Relaxed structures: Ru6ZnSi5

In Ru6ZnSi5, one Si atom in 10 (site 1 of 3) was replaced by As or Pb. All runs used one cell of 24 atoms, in which the atoms and the lattice relaxed.

Ru6ZnSi5 (C2/m), relaxed in r2SCAN+rVV10:
{"group": "C2/m", "cell": {"a": 7.142, "b": 12.353, "c": 4.114, "beta": 125.16}, "sites": [["Ru", "4i", 0.2409, 0.5, 0.7411], ["Ru", "8j", 0.245, 0.3296, 0.245], ["Si", "2b", 0, 0.5, 0], ["Si", "4g", 0, 0.1637, 0], ["Si", "4h", 0, 0.3326, 0.5], ["Zn", "2c", 0, 0, 0.5]]}

Ru6ZnSi5 (C2/m), relaxed in HSE06:
{"group": "C2/m", "cell": {"a": 7.133, "b": 12.327, "c": 4.108, "beta": 125.15}, "sites": [["Ru", "4i", 0.2396, 0.5, 0.7395], ["Ru", "8j", 0.2444, 0.3291, 0.2444], ["Si", "2b", 0, 0.5, 0], ["Si", "4g", 0, 0.1634, 0], ["Si", "4h", 0, 0.3325, 0.5], ["Zn", "2c", 0, 0, 0.5]]}

Ru6ZnSi5 (started in C2/m), relaxed in HSE03:
{"group": "Immm", "cell": {"a": 4.111, "b": 5.837, "c": 12.339}, "sites": [["Ru", "4g", 0, 0.2604, 0], ["Ru", "8l", 0, 0.2444, 0.3292], ["Si", "2c", 0, 0, 0.5], ["Si", "4i", 0, 0, 0.1634], ["Si", "4j", 0, 0.5, 0.1675], ["Zn", "2b", 0, 0.5, 0.5]]}

As substituting for Si (site 1 of 3) in Ru6ZnSi5 (C2/m), 1 in 10, relaxed in r2SCAN:
{"group": "C2/m", "cell": {"a": 7.177, "b": 12.428, "c": 7.187, "beta": 109.59}, "sites": [["As", "2c", 0, 0, 0.5], ["Ru", "4i", 0.1296, 0.5, 0.3702], ["Ru", "4i", 0.1299, 0, 0.871], ["Ru", "8j", 0.1224, 0.171, 0.3767], ["Ru", "8j", 0.1227, 0.3298, 0.8778], ["Si", "2b", 0, 0.5, 0], ["Si", "4g", 0, 0.1635, 0], ["Si", "4h", 0, 0.3364, 0.5], ["Si", "8j", 0.2462, 0.3302, 0.2459], ["Zn", "4i", 0.2478, 0.5, 0.752]]}

As substituting for Si (site 1 of 3) in Ru6ZnSi5 (C2/m), 1 in 10, relaxed in PBEsol:
{"group": "C2/m", "cell": {"a": 7.167, "b": 12.406, "c": 7.173, "beta": 109.59}, "sites": [["As", "2c", 0, 0, 0.5], ["Ru", "4i", 0.1289, 0.5, 0.3702], ["Ru", "4i", 0.1296, 0, 0.8717], ["Ru", "8j", 0.1227, 0.1707, 0.3766], ["Ru", "8j", 0.1228, 0.3299, 0.8775], ["Si", "2b", 0, 0.5, 0], ["Si", "4g", 0, 0.1635, 0], ["Si", "4h", 0, 0.3364, 0.5], ["Si", "8j", 0.2468, 0.3305, 0.2464], ["Zn", "4i", 0.2482, 0.5, 0.7515]]}

As substituting for Si (site 1 of 3) in Ru6ZnSi5 (C2/m), 1 in 10, relaxed in r2SCAN+rVV10:
{"group": "C2/m", "cell": {"a": 7.162, "b": 12.403, "c": 7.17, "beta": 109.59}, "sites": [["As", "2c", 0, 0, 0.5], ["Ru", "4i", 0.1296, 0.5, 0.3704], ["Ru", "4i", 0.1297, 0, 0.871], ["Ru", "8j", 0.1224, 0.1709, 0.3767], ["Ru", "8j", 0.1228, 0.3298, 0.8776], ["Si", "2b", 0, 0.5, 0], ["Si", "4g", 0, 0.1635, 0], ["Si", "4h", 0, 0.3365, 0.5], ["Si", "8j", 0.2463, 0.3302, 0.246], ["Zn", "4i", 0.2478, 0.5, 0.7519]]}

As substituting for Si (site 1 of 3) in Ru6ZnSi5 (C2/m), 1 in 10, relaxed in HSE06:
{"group": "C2/m", "cell": {"a": 7.148, "b": 12.369, "c": 7.164, "beta": 109.59}, "sites": [["As", "2c", 0, 0, 0.5], ["Ru", "4i", 0.1302, 0, 0.8701], ["Ru", "4i", 0.1307, 0.5, 0.3701], ["Ru", "8j", 0.1221, 0.1711, 0.377], ["Ru", "8j", 0.1225, 0.3294, 0.8779], ["Si", "2b", 0, 0.5, 0], ["Si", "4g", 0, 0.1631, 0], ["Si", "4h", 0, 0.3367, 0.5], ["Si", "8j", 0.2462, 0.3301, 0.246], ["Zn", "4i", 0.2477, 0.5, 0.752]]}

As substituting for Si (site 1 of 3) in Ru6ZnSi5 (C2/m), 1 in 10, relaxed in HSE03:
{"group": "C2/m", "cell": {"a": 7.154, "b": 12.378, "c": 7.172, "beta": 109.58}, "sites": [["As", "2c", 0, 0, 0.5], ["Ru", "4i", 0.1303, 0, 0.8703], ["Ru", "4i", 0.1306, 0.5, 0.37], ["Ru", "8j", 0.1221, 0.1711, 0.377], ["Ru", "8j", 0.1225, 0.3294, 0.8779], ["Si", "2b", 0, 0.5, 0], ["Si", "4g", 0, 0.1631, 0], ["Si", "4h", 0, 0.3367, 0.5], ["Si", "8j", 0.2462, 0.3301, 0.246], ["Zn", "4i", 0.2478, 0.5, 0.752]]}

Pb substituting for Si (site 1 of 3) in Ru6ZnSi5 (C2/m), 1 in 10, relaxed in r2SCAN:
{"group": "C2/m", "cell": {"a": 7.217, "b": 12.511, "c": 7.272, "beta": 108.68}, "sites": [["Pb", "2c", 0, 0, 0.5], ["Ru", "4i", 0.1141, 0.5, 0.3619], ["Ru", "4i", 0.1369, 0, 0.8856], ["Ru", "8j", 0.1227, 0.1787, 0.3689], ["Ru", "8j", 0.1253, 0.3303, 0.8802], ["Si", "2b", 0, 0.5, 0], ["Si", "4g", 0, 0.1657, 0], ["Si", "4h", 0, 0.3376, 0.5], ["Si", "8j", 0.2459, 0.3317, 0.2394], ["Zn", "4i", 0.2463, 0, 0.2529]]}

Pb substituting for Si (site 1 of 3) in Ru6ZnSi5 (C2/m), 1 in 10, relaxed in PBEsol:
{"group": "C2/m", "cell": {"a": 7.208, "b": 12.496, "c": 7.251, "beta": 108.76}, "sites": [["Pb", "2c", 0, 0, 0.5], ["Ru", "4i", 0.1138, 0.5, 0.3621], ["Ru", "4i", 0.1367, 0, 0.8861], ["Ru", "8j", 0.1233, 0.1781, 0.3696], ["Ru", "8j", 0.1251, 0.3304, 0.8796], ["Si", "2b", 0, 0.5, 0], ["Si", "4g", 0, 0.1656, 0], ["Si", "4h", 0, 0.3374, 0.5], ["Si", "8j", 0.2464, 0.3319, 0.2405], ["Zn", "4i", 0.2461, 0, 0.2534]]}

Pb substituting for Si (site 1 of 3) in Ru6ZnSi5 (C2/m), 1 in 10, relaxed in r2SCAN+rVV10:
{"group": "C2/m", "cell": {"a": 7.203, "b": 12.489, "c": 7.25, "beta": 108.72}, "sites": [["Pb", "2c", 0, 0, 0.5], ["Ru", "4i", 0.1141, 0.5, 0.362], ["Ru", "4i", 0.1368, 0, 0.8856], ["Ru", "8j", 0.123, 0.1783, 0.3693], ["Ru", "8j", 0.1252, 0.3304, 0.8799], ["Si", "2b", 0, 0.5, 0], ["Si", "4g", 0, 0.1656, 0], ["Si", "4h", 0, 0.3375, 0.5], ["Si", "8j", 0.2461, 0.3318, 0.24], ["Zn", "4i", 0.2463, 0, 0.253]]}

Pb substituting for Si (site 1 of 3) in Ru6ZnSi5 (C2/m), 1 in 10, relaxed in HSE06:
{"group": "C2/m", "cell": {"a": 7.181, "b": 12.42, "c": 7.272, "beta": 108.55}, "sites": [["Pb", "2c", 0, 0, 0.5], ["Ru", "4i", 0.1155, 0.5, 0.3623], ["Ru", "4i", 0.1372, 0, 0.8842], ["Ru", "8j", 0.1219, 0.1791, 0.3684], ["Ru", "8j", 0.1254, 0.3302, 0.8811], ["Si", "2b", 0, 0.5, 0], ["Si", "4g", 0, 0.1653, 0], ["Si", "4h", 0, 0.3376, 0.5], ["Si", "8j", 0.2454, 0.3317, 0.2384], ["Zn", "4i", 0.2464, 0, 0.2524]]}

Pb substituting for Si (site 1 of 3) in Ru6ZnSi5 (C2/m), 1 in 10, relaxed in HSE03:
{"group": "C2/m", "cell": {"a": 7.19, "b": 12.434, "c": 7.275, "beta": 108.55}, "sites": [["Pb", "2c", 0, 0, 0.5], ["Ru", "4i", 0.1153, 0.5, 0.3622], ["Ru", "4i", 0.1372, 0, 0.8843], ["Ru", "8j", 0.122, 0.1791, 0.3684], ["Ru", "8j", 0.1254, 0.3302, 0.8811], ["Si", "2b", 0, 0.5, 0], ["Si", "4g", 0, 0.1653, 0], ["Si", "4h", 0, 0.3376, 0.5], ["Si", "8j", 0.2455, 0.3317, 0.2384], ["Zn", "4i", 0.2463, 0, 0.2525]]}
